Relaxed crystal structures

TaMoO5 (C2/c), relaxed in r2SCAN+U+rVV10:
{"group": "C2/c", "cell": {"a": 8.389, "b": 6.228, "c": 7.106, "beta": 114.86}, "sites": [["Ta", "4e", 0, 0.4691, 0.25], ["Mo", "4a", 0, 0, 0], ["O", "4e", 0, 0.1412, 0.25], ["O", "8f", 0.0178, 0.317, 0.9548], ["O", "8f", 0.2425, 0.0318, 0.6313]]}

Ba2NiMoO6 (Fm-3m), relaxed in r2SCAN+U+rVV10:
{"group": "Fm-3m", "cell": {"a": 8.037}, "sites": [["Ba", "8c", 0.25, 0.25, 0.25], ["Ni", "4a", 0, 0, 0], ["Mo", "4b", 0.5, 0.5, 0.5], ["O", "24e", 0.2607, 0, 0]]}

BaTiO3 (Pm-3m), relaxed in r2SCAN+U+rVV10:
{"group": "Pm-3m", "cell": {"a": 3.986}, "sites": [["Ba", "1a", 0, 0, 0], ["Ti", "1b", 0.5, 0.5, 0.5], ["O", "3c", 0, 0.5, 0.5]]}

Ca2ScTaO6 (P21/c), relaxed in r2SCAN+U+rVV10:
{"group": "P2_1/n", "cell": {"a": 5.472, "b": 5.642, "c": 7.832, "beta": 89.94}, "sites": [["Ca", "4e", 0.0127, 0.5512, 0.2513], ["Ta", "2a", 0, 0, 0], ["Sc", "2d", 0, 0, 0.5], ["O", "4e", 0.9019, 0.9662, 0.2429], ["O", "4e", 0.1929, 0.29, 0.0538], ["O", "4e", 0.2924, 0.804, 0.0495]]}
